Relaxed point defects in Rb2HfW3O12 (R-3m)

Each is one defect in a periodic cell, named by the atoms that it adds and removes. Nearby atoms may have rearranged, and its site needn't be the most stable one. Unless it was free, the lattice is the bulk crystal's, which may come from another functional.

W in place of one O atom (Hf4O47Rb8W13, charge +1, atomic moments summing to 0.9 μB), loosely relaxed in r2SCAN:
72
Lattice="-7.3065 -4.2184 6.0677 0 8.4368 6.0677 -7.3065 4.2184 -6.0677" pbc="T T T"
Hf -7.307 4.201 -6.007
W -7.4 2.382 -2.914
O -5.927 3.395 -2.678
O -7.13 5.841 -2.683
O -8.616 3.679 -2.574
O -7.4 1.645 -1.195
O -5.036 5.412 -1.183
O -9.495 5.724 -1.222
Rb -3.697 2.356 -0.668
Rb -10.573 2.169 -0.594
Rb -7.272 8.515 -0.506
Hf -11.002 6.303 0.044
Rb -7.38 4.411 0.688
O -13.109 0.712 1.207
O -8.752 0.732 1.241
O -5.812 0.704 1.155
O -1.333 1.041 1.229
O -10.863 4.626 1.171
O -5.065 7.141 1.22
O -9.699 7.299 1.243
O -3.479 4.684 1.279
O -7.536 11.027 1.287
W -1.844 5.262 2.311
O -4.988 2.848 2.536
O -7.493 7.016 2.514
O -3.465 0.776 2.616
O -12.123 2.811 2.639
O -6.113 9.301 2.589
O -9.467 2.842 2.718
O -10.88 0.417 2.768
O -1.828 3.307 2.839
O -8.938 9.386 2.846
W -5.27 0.925 2.928
W -5.821 7.552 2.899
W -12.561 1.106 2.98
W -1.646 1.436 3.048
W -10.64 4.219 3.025
W -8.897 0.889 3.133
W -13.04 6.965 3.06
W -9.398 7.647 3.066
W -4.053 4.306 3.205
W -2.132 7.647 3.224
O -5.769 -0.917 3.284
O -9.479 5.562 3.29
O -5.318 5.553 3.312
O -8.541 -0.869 3.417
O -7.202 1.497 3.355
O -12.239 5.313 3.397
O -3.846 8.074 3.395
O -11.158 7.735 3.457
O -5.969 7.589 4.747
O -7.216 -2.676 4.803
O -5 1.24 4.765
O -8.796 7.566 4.842
O -9.485 1.249 4.874
O -10.787 3.759 4.875
O -3.793 3.892 4.943
O -13.367 7.376 4.868
O -1.584 7.583 4.943
Rb -7.458 4.179 5.477
Hf -10.983 2.125 6.001
Hf -7.353 8.391 6.058
Rb -6.583 -0.429 6.476
Rb -11.019 6.537 6.736
Rb -3.716 6.473 6.879
O -5.263 2.683 7.302
O -7.209 6.718 7.252
O -9.435 2.771 7.369
O -6.129 4.64 8.706
O -8.675 4.999 8.661
O -7.423 1.919 8.917
W -7.109 6.16 9.033

W in place of one O atom (Hf4O47Rb8W13, charge +5, atomic moments summing to 0.9 μB), loosely relaxed in r2SCAN:
72
Lattice="-7.3065 -4.2184 6.0677 0 8.4368 6.0677 -7.3065 4.2184 -6.0677" pbc="T T T"
W -5.66 5.14 -2.956
O -5.857 3.372 -2.908
W -9.249 5 -2.837
O -8.691 3.313 -2.626
O -7.308 5.589 -2.386
O -7.038 1.693 -1.362
O -4.699 5.23 -1.303
O -9.613 5.439 -1.054
Rb -11.077 2.178 -0.689
Rb -7.545 8.333 -0.664
Rb -3.699 2.183 -0.547
Hf -7.06 0.107 -0.119
Hf -0.091 0.222 0.129
Hf -3.87 6.234 0.157
Rb -7.347 4.118 0.645
O -8.599 1.086 0.951
O -5.507 6.902 0.98
O -7.425 11.108 1.182
O -5.87 0.914 1.322
O -13.355 1.138 1.293
O -11.171 4.692 1.339
O -3.498 4.674 1.317
O -1.517 0.9 1.409
O -9.584 7.144 1.365
O -11.046 0.625 2.263
O -3.503 7.618 2.428
O -5.925 9.123 2.42
W -9.322 0.893 2.569
O -9.637 2.97 2.663
O -8.62 9.132 2.689
O -4.918 2.88 2.762
O -7.275 6.742 2.8
O -3.744 0.457 2.902
O -2.194 2.842 2.929
W -5.387 7.21 2.89
W -7.255 10.295 2.851
O -12.446 2.942 3.014
W -3.55 3.998 3.088
W -11.265 4.281 3.075
O -8.85 -0.721 3.228
W -5.606 0.981 3.181
W -9.033 7.173 3.15
W -12.675 7.565 3.206
O -4.937 5.545 3.341
W -1.765 7.306 3.276
O -6.137 -0.721 3.503
O -7.39 1.784 3.457
O -9.672 5.505 3.506
O -2.246 5.577 3.488
O -12.372 5.606 3.65
O -10.946 7.917 3.565
W -8.827 2.715 4.413
O -5.615 7.736 4.671
O -7.55 -2.487 4.803
O -5.17 1.405 4.94
O -10.604 3.589 4.91
O -8.6 7.662 4.89
O -13.33 7.783 4.925
O -3.667 3.866 4.98
O -1.727 7.822 4.968
Rb -6.446 4.747 5.714
O -8.953 2.064 6.072
Hf -3.693 2.208 6.142
Rb -11 6.267 6.655
Rb -7.229 -0.102 7.006
Rb -3.341 6.33 7.047
O -7.262 6.946 7.309
O -5.112 2.912 7.488
O -8.685 4.964 8.629
O -7.381 2.739 8.841
O -5.959 5.101 8.798
W -7.441 6.262 9.033

W in place of one Hf atom (Hf3O48Rb8W13, charge +2), loosely relaxed in r2SCAN:
72
Lattice="-7.3065 -4.2184 6.0677 0 8.4368 6.0677 -7.3065 4.2184 -6.0677" pbc="T T T"
W -7.3 2.102 -3.005
O -8.648 3.446 -2.76
O -5.957 3.441 -2.77
O -7.308 5.783 -2.784
O -7.303 1.674 -1.221
O -9.5 5.495 -1.225
O -5.123 5.486 -1.246
Rb -11.008 2.08 -0.674
Rb -3.639 2.09 -0.691
Rb -7.313 8.458 -0.689
Hf -3.679 6.313 -0.02
Rb -7.317 4.207 0.78
O -13.278 0.768 1.136
O -1.343 0.769 1.136
O -7.312 11.101 1.135
O -8.737 0.808 1.218
O -5.868 0.804 1.221
O -10.971 4.687 1.217
O -3.645 4.682 1.216
O -9.546 7.175 1.221
O -5.066 7.172 1.218
O -10.973 0.564 2.653
O -3.634 0.563 2.666
O -12.304 2.877 2.656
O -9.605 2.889 2.705
O -5.004 2.891 2.706
O -2.304 2.876 2.668
O -7.304 6.886 2.7
O -8.64 9.232 2.675
O -5.969 9.231 2.672
W -7.3 -2.105 3.048
W -12.777 1.069 3.009
W -9.13 1.053 3.032
W -5.482 1.059 3.035
W -10.945 4.221 3.032
W -3.661 4.221 3.032
W -12.775 7.376 3.04
W -9.129 7.388 3.034
W -5.483 7.383 3.032
W -1.839 1.068 3.053
O -8.641 -0.788 3.4
O -5.969 -0.786 3.404
O -7.305 1.556 3.366
O -12.304 5.565 3.4
O -9.604 5.552 3.36
O -5.004 5.552 3.362
O -2.303 5.566 3.388
O -10.973 7.878 3.408
O -3.633 7.879 3.395
O -9.551 1.266 4.844
O -5.065 1.273 4.848
O -10.98 3.752 4.843
O -3.637 3.758 4.847
O -8.736 7.628 4.849
O -5.866 7.635 4.847
O -7.311 -2.67 4.925
O -13.276 7.666 4.926
O -1.345 7.662 4.927
Rb -7.306 4.219 5.3
Hf -3.663 2.118 6.076
Hf -7.304 8.417 6.081
W -0.036 8.408 6.069
Rb -7.31 -0.049 6.743
Rb -10.991 6.342 6.752
Rb -3.648 6.333 6.766
O -9.507 2.944 7.279
O -5.114 2.955 7.303
O -7.301 6.753 7.307
O -7.308 2.665 8.84
O -8.653 4.993 8.826
O -5.951 5 8.836
W -9.148 3.157 9.061

Nb in place of one W atom (Hf4NbO48Rb8W11, charge -1), loosely relaxed in r2SCAN:
72
Lattice="-7.3065 -4.2184 6.0677 0 8.4368 6.0677 -7.3065 4.2184 -6.0677" pbc="T T T"
O -5.944 3.407 -2.694
O -8.675 3.459 -2.703
O -7.269 5.829 -2.728
O -7.337 1.682 -1.208
O -9.515 5.495 -1.232
O -5.132 5.555 -1.249
Rb -3.678 2.092 -0.598
Rb -10.944 2.156 -0.646
Rb -7.372 8.43 -0.641
Hf -7.323 0.012 -0.002
Hf -3.677 6.319 0.013
Rb -7.27 4.221 0.663
O -3.763 4.652 1.124
O -13.177 0.836 1.203
O -8.762 0.839 1.227
O -5.887 0.791 1.222
O -1.444 0.806 1.202
O -10.913 4.666 1.225
O -9.541 7.159 1.225
O -5.101 7.229 1.2
O -7.303 10.997 1.211
O -10.932 0.516 2.691
O -3.611 0.491 2.677
O -5.152 2.804 2.708
O -12.329 2.878 2.658
O -9.57 2.94 2.711
O -2.287 2.907 2.656
O -7.291 6.902 2.671
O -8.718 9.219 2.689
O -5.961 9.277 2.714
W -7.523 -2.091 3.023
W -12.673 0.867 3.024
W -5.34 0.873 3.032
W -9.022 1.246 3.047
W -1.703 1.244 3.016
W -11.17 4.221 3.029
Nb -3.919 4.218 3.03
W -9.025 7.197 3.031
W -5.341 7.564 3.038
W -7.519 10.53 3.026
O -5.961 -0.837 3.347
O -8.72 -0.779 3.368
O -7.289 1.526 3.426
O -9.584 5.51 3.381
O -2.275 5.525 3.37
O -12.336 5.563 3.377
O -5.141 5.641 3.384
O -10.936 7.932 3.361
O -3.61 7.952 3.371
O -7.31 -2.563 4.836
O -9.561 1.267 4.847
O -10.945 3.77 4.835
O -13.184 7.595 4.834
O -8.774 7.629 4.846
O -1.443 7.625 4.838
O -5.881 7.676 4.849
O -5.071 1.192 4.868
O -3.714 3.776 4.927
Rb -7.322 4.214 5.408
Hf -3.65 2.114 6.047
Rb -7.327 -0.006 6.672
Rb -11.011 6.257 6.71
Rb -3.727 6.34 6.663
O -9.539 2.947 7.278
O -5.114 2.889 7.29
O -7.331 6.776 7.265
O -8.676 4.983 8.744
O -5.947 5.036 8.738
O -7.27 2.623 8.751
W -9.01 2.975 9.091
W -5.368 3.358 9.083
Hf -7.301 4.215 12.123

Nb in place of one W atom (Hf4NbO48Rb8W11, charge +1), loosely relaxed in r2SCAN:
72
Lattice="-7.3065 -4.2184 6.0677 0 8.4368 6.0677 -7.3065 4.2184 -6.0677" pbc="T T T"
W -8.973 5.325 -3.03
W -7.3 2.145 -2.945
O -5.903 3.289 -2.66
O -7.233 5.633 -2.659
O -8.649 3.314 -2.642
O -7.297 1.483 -1.189
O -9.552 5.349 -1.232
O -4.99 5.338 -1.198
Rb -3.874 1.981 -0.782
Rb -10.859 2.147 -0.655
Rb -7.338 8.474 -0.665
Hf -10.884 6.309 0.007
Hf -7.338 12.434 -0.015
Rb -7.351 4.395 0.669
O -11.107 4.614 1.127
O -13.166 0.547 1.246
O -1.444 0.603 1.235
O -5.877 0.681 1.216
O -7.32 10.819 1.242
O -8.751 0.746 1.253
O -5.128 6.861 1.304
O -9.438 6.958 1.29
O -2.91 5.029 1.491
O -4.873 2.898 2.277
O -12.347 2.757 2.626
O -9.673 2.946 2.629
O -10.865 0.469 2.707
O -3.627 0.478 2.682
O -2.155 2.802 2.697
O -2.25 5.536 2.73
O -6.008 9.05 2.706
O -7.375 6.682 2.802
O -8.706 9.124 2.771
W -5.278 1.154 2.897
W -12.576 0.966 2.982
W -8.997 1.324 3.025
W -11.179 4.368 2.993
W -5.699 7.289 3.054
W -9.29 7.442 3.093
O -12.543 5.52 3.176
W -7.279 -1.829 3.285
O -7.242 1.735 3.255
Nb -3.701 4.163 3.257
O -9.803 5.476 3.403
O -11.017 7.861 3.402
O -3.727 7.85 3.413
O -5.035 5.419 3.528
O -8.567 -0.622 3.607
O -5.908 -0.645 3.581
O -5.035 1.693 4.687
O -1.411 7.343 4.697
O -9.488 1.451 4.846
O -11.264 3.773 4.808
O -13.249 7.448 4.758
O -8.766 7.396 4.91
O -5.89 7.458 4.921
O -7.269 -2.655 4.956
O -3.195 3.874 5.029
Rb -7.444 4.353 5.359
Hf -10.978 2.238 6.006
Hf -7.359 8.277 6.1
Rb -11.056 6.435 6.689
Rb -7.341 0.077 6.77
Rb -3.699 6.379 6.811
O -9.662 3.371 7.169
O -4.988 3.038 7.256
O -7.312 6.749 7.487
O -7.4 2.9 8.482
O -5.894 5.123 8.867
W -5.706 3.335 8.961
W -9.3 3.516 9.004
O -8.828 5.237 8.987

Nb in place of one W atom (Hf4NbO48Rb8W11, charge +3), loosely relaxed in r2SCAN:
72
Lattice="-7.3065 -4.2184 6.0677 0 8.4368 6.0677 -7.3065 4.2184 -6.0677" pbc="T T T"
W -8.88 5.509 -3.001
O -5.939 3.382 -2.761
O -8.738 3.565 -2.709
O -7.162 5.749 -2.586
O -7.301 1.677 -1.314
O -4.952 5.364 -1.169
O -9.508 5.638 -1.246
Rb -10.959 1.906 -0.657
Rb -3.674 1.909 -0.61
Rb -7.242 8.361 -0.546
Hf -14.5 0.151 0.031
Hf -11.024 6.198 0.024
Rb -7.696 4.056 0.411
O -8.616 0.84 1.229
O -13.062 0.899 1.247
O -5.852 0.911 1.225
O -1.311 1.066 1.243
O -9.651 7.195 1.199
O -4.985 7.194 1.16
O -7.406 11.136 1.188
O -10.878 4.583 1.296
O -4.244 4.364 1.387
O -2.436 6.197 1.776
O -5.456 4.485 2.199
O -7.368 6.958 2.519
O -6.065 9.317 2.498
O -3.608 0.972 2.606
O -10.798 0.456 2.725
O -8.797 9.292 2.658
O -12.214 2.811 2.84
O -9.476 2.871 2.787
O -1.904 3.201 2.786
W -5.71 7.582 2.823
W -5.344 0.677 3.017
W -7.591 10.594 2.963
O -5.605 -1.072 3.143
W -12.543 0.8 3.065
W -8.894 1.188 3.055
W -11.066 4.169 3.118
W -9.348 7.307 3.055
O -5.161 5.511 3.24
O -8.508 -0.822 3.274
Nb -3.237 4.458 3.262
W -2.006 7.407 3.269
O -3.686 8.02 3.274
O -7.106 1.551 3.384
O -9.591 5.542 3.409
O -11.036 7.858 3.394
O -12.307 5.45 3.492
O -2.296 5.734 4.28
O -7.159 -2.558 4.687
O -3.942 3.574 4.715
O -5.806 7.618 4.693
O -5.051 1.021 4.838
O -8.677 7.679 4.771
O -9.415 1.168 4.898
O -13.177 7.61 4.873
O -1.513 7.987 4.909
O -10.733 3.672 4.96
Rb -7.295 4.349 5.191
Hf -7.226 8.472 5.992
Hf -10.893 2.016 6.068
Rb -7.174 0.045 6.746
Rb -11.043 6.35 6.673
Rb -3.759 6.062 6.86
O -7.191 6.767 7.173
O -5.175 2.67 7.342
O -6.021 4.832 8.609
O -8.677 4.887 8.559
O -7.427 2.555 8.915
W -7.427 6.217 8.939
W -5.692 3.106 9.091

Nb in place of one W atom (Hf4NbO48Rb8W11, atomic moments summing to 0.8 μB), loosely relaxed in r2SCAN:
72
Lattice="-7.3065 -4.2184 6.0677 0 8.4368 6.0677 -7.3065 4.2184 -6.0677" pbc="T T T"
W -9.007 5.464 -3.04
O -5.954 3.41 -2.703
O -8.685 3.466 -2.694
O -7.271 5.829 -2.716
O -7.329 1.678 -1.212
O -9.524 5.508 -1.229
O -5.127 5.55 -1.245
Rb -10.938 2.127 -0.662
Rb -3.641 2.096 -0.662
Rb -7.321 8.43 -0.655
Hf -7.307 0.015 -0.003
Hf -10.953 6.322 0.006
Hf -3.668 6.332 -0.013
Rb -7.293 4.218 0.662
O -3.747 4.645 1.121
O -13.187 0.849 1.206
O -8.749 0.844 1.224
O -5.874 0.813 1.227
O -1.449 0.811 1.211
O -10.921 4.657 1.224
O -9.537 7.169 1.219
O -5.097 7.225 1.192
O -7.32 11.005 1.213
O -10.932 0.521 2.686
O -3.616 0.497 2.692
O -5.15 2.816 2.738
O -12.336 2.88 2.675
O -9.579 2.936 2.722
O -2.285 2.919 2.669
O -7.289 6.906 2.67
O -8.723 9.222 2.7
O -5.966 9.285 2.702
W -12.672 0.868 3.019
W -9.019 1.242 3.037
W -11.173 4.222 3.033
Nb -3.894 4.222 3.038
W -9.022 7.205 3.039
W -5.344 7.583 3.013
W -7.528 10.541 3.031
W -5.343 0.856 3.056
O -8.723 -0.778 3.355
O -5.96 -0.844 3.351
O -7.288 1.528 3.425
O -9.59 5.516 3.37
O -2.274 5.522 3.383
O -12.341 5.565 3.373
O -5.135 5.638 3.355
O -10.936 7.93 3.367
O -3.614 7.952 3.357
O -7.322 -2.562 4.832
O -10.945 3.782 4.842
O -13.19 7.595 4.838
O -8.761 7.627 4.849
O -1.451 7.643 4.831
O -5.869 7.66 4.843
O -5.079 1.207 4.874
O -9.552 1.259 4.853
O -3.715 3.794 4.946
Rb -7.316 4.216 5.404
Rb -7.296 -0.004 6.712
Rb -10.981 6.289 6.719
Rb -3.688 6.355 6.709
O -9.541 2.933 7.282
O -5.115 2.893 7.292
O -7.321 6.782 7.265
O -8.687 4.982 8.732
O -5.957 5.035 8.744
O -7.273 2.626 8.751
W -9.01 2.979 9.087
W -5.367 3.359 9.093
W -7.532 6.338 9.083
Hf -7.304 4.222 12.126

Nb in place of one W atom (Hf4NbO48Rb8W11, charge +2, atomic moments summing to 0.8 μB), loosely relaxed in r2SCAN:
72
Lattice="-7.3065 -4.2184 6.0677 0 8.4368 6.0677 -7.3065 4.2184 -6.0677" pbc="T T T"
O -7.325 6.007 -2.98
W -7.33 2.409 -2.929
O -8.691 3.577 -2.685
O -6.012 3.626 -2.647
O -9.434 5.754 -1.38
O -5.239 5.771 -1.305
O -7.322 1.723 -1.178
Rb -3.849 2.11 -0.86
Rb -10.9 2.149 -0.684
Rb -7.06 8.459 -0.498
Hf -7.311 0.044 0.018
Hf -3.799 6.271 -0.049
Hf -10.813 6.154 0.078
Rb -7.395 4.276 0.572
O -4.317 4.481 0.862
O -1.435 0.738 1.119
O -13.113 0.806 1.1
O -10.624 4.569 1.188
O -9.436 7.152 1.229
O -8.725 0.828 1.315
O -5.9 0.813 1.335
O -4.923 7.341 1.275
O -7.273 10.995 1.259
O -2.525 6.093 1.917
O -2.359 3.014 2.374
O -12.147 2.946 2.549
O -3.675 0.629 2.632
Nb -3.838 4.437 2.653
O -7.258 7.006 2.674
O -11.005 0.503 2.757
W -2.006 1.274 2.822
O -8.716 9.35 2.75
O -5.901 9.378 2.782
W -12.897 1.338 2.91
O -9.431 2.83 2.856
O -5.197 2.953 2.894
W -9.228 7.639 3.031
W -5.602 7.609 3.035
W -9.254 0.774 3.111
W -5.603 1.192 3.134
W -10.589 4.192 3.093
W -1.897 7.47 3.078
O -12.21 5.455 3.264
O -10.986 7.888 3.336
O -8.698 -0.937 3.358
O -5.878 -0.903 3.393
O -9.485 5.579 3.396
O -4.967 5.696 3.408
O -3.578 8.001 3.457
O -7.33 1.378 3.601
O -2.54 4.697 4.493
O -7.444 -2.768 4.702
O -13.198 7.496 4.737
O -1.377 7.284 4.789
O -8.704 7.64 4.843
O -4.915 1.113 4.884
O -9.596 1.201 4.945
O -10.865 3.769 4.9
O -3.539 3.893 4.865
O -5.813 7.708 4.901
Rb -7.144 4.567 5.24
Hf -14.543 8.349 6.039
Rb -7.288 0.002 6.606
Rb -10.964 6.476 6.68
Rb -3.632 6.622 6.91
O -5.001 2.867 7.194
O -7.331 6.781 7.27
O -8.662 4.795 8.428
O -7.327 2.492 8.637
O -5.94 4.888 8.657
W -5.581 2.886 8.992
W -7.071 6.258 9.034

One O vacancy (Hf4O47Rb8W12), loosely relaxed in r2SCAN:
71
Lattice="-7.3065 -4.2184 6.0677 0 8.4368 6.0677 -7.3065 4.2184 -6.0677" pbc="T T T"
W -8.977 5.452 -3.006
W -7.274 2.236 -2.844
O -7.226 5.764 -2.628
O -5.86 3.358 -2.542
O -8.553 3.454 -2.5
O -9.562 5.538 -1.213
O -4.95 5.463 -1.15
O -7.287 1.472 -1.136
Rb -3.478 2.464 -0.701
Rb -7.044 8.542 -0.7
Rb -10.641 2.261 -0.551
Hf -7.284 12.479 0.069
Rb -7.355 4.472 0.621
O -11.057 4.734 1.065
O -5.811 0.503 1.185
O -8.749 0.685 1.219
O -5.081 7.086 1.218
O -9.619 7.285 1.174
O -13.127 0.586 1.306
O -1.408 0.65 1.306
O -7.258 10.853 1.351
O -3.197 4.991 1.484
O -4.844 2.728 2.165
O -12.29 2.793 2.61
O -9.674 2.91 2.567
O -2.203 2.913 2.645
O -7.407 6.891 2.593
O -3.548 0.442 2.753
O -10.857 0.493 2.768
O -5.854 9.111 2.849
O -8.739 9.282 2.832
W -5.32 0.823 2.949
W -3.959 4.106 2.877
W -10.952 4.325 2.924
W -12.542 1.046 3.035
W -8.877 1.181 3.037
W -5.688 7.325 2.981
W -9.331 7.574 3.021
O -7.183 1.84 3.094
O -5.369 5.202 3.103
W -7.358 -2.094 3.228
O -12.492 5.368 3.189
O -9.659 5.556 3.216
O -11.108 7.827 3.354
O -5.901 -0.826 3.512
O -3.643 7.24 3.457
O -8.513 -0.56 3.596
O -5.118 1.559 4.666
O -3.513 3.946 4.662
O -9.38 1.529 4.848
O -11.012 3.837 4.776
O -8.803 7.462 4.832
O -5.951 7.25 4.851
O -13.248 7.371 4.86
O -1.438 7.499 4.883
O -7.324 -2.644 5.016
Rb -7.488 4.306 5.196
Hf -3.694 2.216 6.004
Hf -10.857 2.289 6.033
Hf -7.344 8.209 6.079
Rb -3.591 6.511 6.645
Rb -7.096 0.109 6.787
Rb -10.939 6.542 6.803
O -5.201 2.94 7.235
O -9.549 3.347 7.263
O -7.456 6.673 7.445
O -7.602 2.462 8.79
O -6.285 4.819 8.851
W -5.716 3.074 9.047
W -9.21 3.45 9.113
O -9.098 5.25 9.12

One O vacancy (Hf4O47Rb8W12, charge +1, atomic moments summing to 1 μB), loosely relaxed in r2SCAN:
71
Lattice="-7.3065 -4.2184 6.0677 0 8.4368 6.0677 -7.3065 4.2184 -6.0677" pbc="T T T"
W -8.957 5.44 -3.011
W -7.244 2.242 -2.848
O -5.852 3.371 -2.55
O -7.221 5.78 -2.635
O -8.541 3.44 -2.511
O -9.555 5.517 -1.223
O -4.949 5.464 -1.167
O -7.266 1.47 -1.145
Rb -3.515 2.416 -0.694
Rb -7.065 8.543 -0.672
Rb -10.638 2.253 -0.579
Hf -7.276 12.472 0.068
Rb -7.342 4.52 0.582
O -11.045 4.723 1.087
O -5.806 0.488 1.199
O -8.732 0.693 1.226
O -5.076 7.052 1.225
O -9.608 7.274 1.177
O -13.133 0.607 1.302
O -1.407 0.632 1.303
O -7.241 10.85 1.347
O -3.194 4.983 1.525
O -4.881 2.714 2.184
O -12.275 2.819 2.612
O -9.62 2.921 2.586
O -2.246 2.865 2.627
O -7.417 6.918 2.582
O -10.856 0.508 2.744
O -3.558 0.393 2.758
O -5.845 9.112 2.832
O -8.745 9.283 2.826
W -5.292 0.82 2.949
W -3.975 4.093 2.897
W -12.536 1.068 3.024
W -8.912 1.234 3.02
W -10.974 4.358 2.955
W -5.709 7.325 2.972
W -9.351 7.599 3.023
O -5.371 5.2 3.122
W -7.396 -2.034 3.237
O -7.18 1.712 3.172
O -12.445 5.435 3.229
O -9.664 5.572 3.235
O -11.111 7.899 3.343
O -5.909 -0.829 3.541
O -3.643 7.278 3.469
O -8.585 -0.609 3.582
O -5.086 1.557 4.663
O -3.491 3.942 4.664
O -10.999 3.811 4.779
O -5.953 7.251 4.841
O -13.233 7.395 4.844
O -8.804 7.472 4.828
O -9.396 1.483 4.851
O -1.41 7.462 4.861
O -7.339 -2.66 4.993
Rb -7.5 4.343 5.224
Hf -3.668 2.198 6.012
Hf -10.852 2.261 6.045
Hf -7.341 8.21 6.068
Rb -3.591 6.479 6.646
Rb -7.125 0.14 6.701
Rb -10.947 6.553 6.811
O -5.184 2.927 7.247
O -9.527 3.304 7.271
O -7.46 6.673 7.448
O -7.569 2.474 8.772
O -6.286 4.857 8.832
W -5.762 3.111 9.031
W -9.23 3.458 9.119
O -9.112 5.247 9.113

N in place of one O atom (Hf4NO47Rb8W12, charge -1), loosely relaxed in r2SCAN:
72
Lattice="-7.3065 -4.2184 6.0677 0 8.4368 6.0677 -7.3065 4.2184 -6.0677" pbc="T T T"
W -8.999 5.117 -2.972
W -5.396 5.112 -2.988
O -8.704 3.341 -2.78
O -5.895 3.39 -2.727
O -7.323 5.682 -2.562
O -7.358 1.695 -1.302
O -9.638 5.4 -1.225
O -5.103 5.521 -1.172
Rb -3.56 1.794 -0.678
Rb -10.892 2.13 -0.718
Rb -7.248 8.043 -0.662
Hf -7.389 0.068 -0.018
Hf -3.634 6.337 0.046
Rb -6.946 3.982 0.738
O -5.955 0.935 1.143
O -8.806 0.934 1.201
O -1.422 0.909 1.232
O -9.577 7.11 1.183
O -5.121 7.134 1.248
O -7.251 11.082 1.176
O -13.221 0.98 1.271
O -11.11 4.651 1.266
O -3.65 4.672 1.251
O -8.594 9.156 2.525
O -3.648 0.49 2.623
O -10.963 0.619 2.705
O -4.97 2.847 2.674
O -9.687 3.002 2.734
O -7.313 6.791 2.701
O -5.889 9.202 2.653
O -2.226 2.85 2.763
O -12.489 2.953 2.841
W -7.274 10.34 2.898
W -7.569 -2.008 3.002
W -5.365 0.995 2.956
W -9.039 1.33 3.035
W -9.059 7.195 2.995
W -3.503 4.102 3.052
W -11.266 4.263 3.109
W -1.724 7.196 3.102
W -5.328 7.251 3.113
O -6.031 -0.718 3.241
O -10.934 8.029 3.25
O -7.308 1.713 3.319
O -8.746 -0.662 3.35
O -9.668 5.545 3.405
O -5 5.503 3.434
N -2.24 5.492 3.451
O -12.349 5.668 3.456
O -3.653 7.848 3.454
O -7.308 -2.444 4.828
O -5.159 1.239 4.822
O -5.968 7.649 4.826
O -8.836 7.721 4.782
O -9.515 1.346 4.866
O -3.739 3.713 4.884
O -11.006 3.803 4.916
O -13.111 7.795 4.851
O -1.455 7.755 4.897
Rb -7.207 4.208 5.458
Hf -7.283 -4.093 6.05
Hf -3.747 2.046 6.072
Rb -3.342 6.118 6.663
Rb -7.291 -0.079 6.769
Rb -10.942 6.241 6.753
O -7.45 6.836 7.218
O -5.157 2.932 7.284
O -9.541 2.974 7.341
O -5.996 5.122 8.687
O -7.257 2.706 8.825
O -8.74 5.088 8.792
W -5.397 3.459 9.078

N in place of one O atom (Hf4NO47Rb8W12, charge +1), loosely relaxed in r2SCAN:
72
Lattice="-7.3065 -4.2184 6.0677 0 8.4368 6.0677 -7.3065 4.2184 -6.0677" pbc="T T T"
W -7.221 2.384 -2.893
O -7.391 6.015 -2.907
O -8.636 3.481 -2.648
O -5.966 3.66 -2.599
O -9.429 5.61 -1.314
O -5.257 5.75 -1.235
O -7.191 1.711 -1.136
Rb -3.767 2.105 -0.654
Rb -10.929 2.189 -0.596
Rb -7.264 8.43 -0.556
Hf -3.744 6.277 -0.053
Hf -7.244 0.03 0.03
Hf -10.821 6.415 -0.032
Rb -7.36 4.285 0.657
O -4.094 4.559 1.083
O -1.468 0.641 1.186
O -8.715 0.802 1.245
O -13.183 0.925 1.16
O -10.76 4.752 1.211
O -9.396 7.206 1.217
O -4.805 7.348 1.324
O -7.096 10.984 1.304
O -5.855 0.773 1.37
O -2.551 2.812 2.41
O -12.238 3.027 2.633
O -7.174 7.025 2.649
O -11.061 0.588 2.658
O -9.511 2.835 2.701
N -2.322 5.594 2.698
O -3.724 0.403 2.778
O -8.579 9.324 2.756
W -2.083 1.125 2.893
O -5.262 2.869 2.862
W -4.009 4.173 2.924
O -5.785 9.363 2.856
W -9.313 0.781 3.027
W -12.957 1.404 2.982
W -10.594 4.25 3.023
W -12.761 7.206 3.041
W -9.126 7.622 3.038
W -5.505 7.585 3.063
W -5.726 0.869 3.234
O -8.825 -0.963 3.276
W -1.823 7.291 3.306
O -12.14 5.542 3.394
O -9.403 5.577 3.351
O -5.03 5.601 3.386
O -10.868 7.965 3.379
O -6.086 -0.905 3.533
O -7.411 1.402 3.557
O -3.504 7.93 3.579
O -3.457 3.843 4.704
O -7.572 -2.799 4.755
O -9.636 1.153 4.849
O -8.606 7.593 4.847
O -5.002 1.254 4.915
O -10.778 3.748 4.863
O -5.762 7.635 4.926
O -13.058 7.653 4.853
O -1.31 7.112 5.015
Rb -7.26 4.462 5.258
Hf -14.511 8.365 6.115
Rb -7.376 0.032 6.733
Rb -11.01 6.31 6.755
Rb -3.755 6.358 6.894
O -4.942 3.003 7.294
O -7.273 6.773 7.294
O -9.44 2.097 7.518
O -8.637 4.764 8.471
O -7.193 2.6 8.812
O -5.92 4.977 8.759
W -7.352 6.046 9
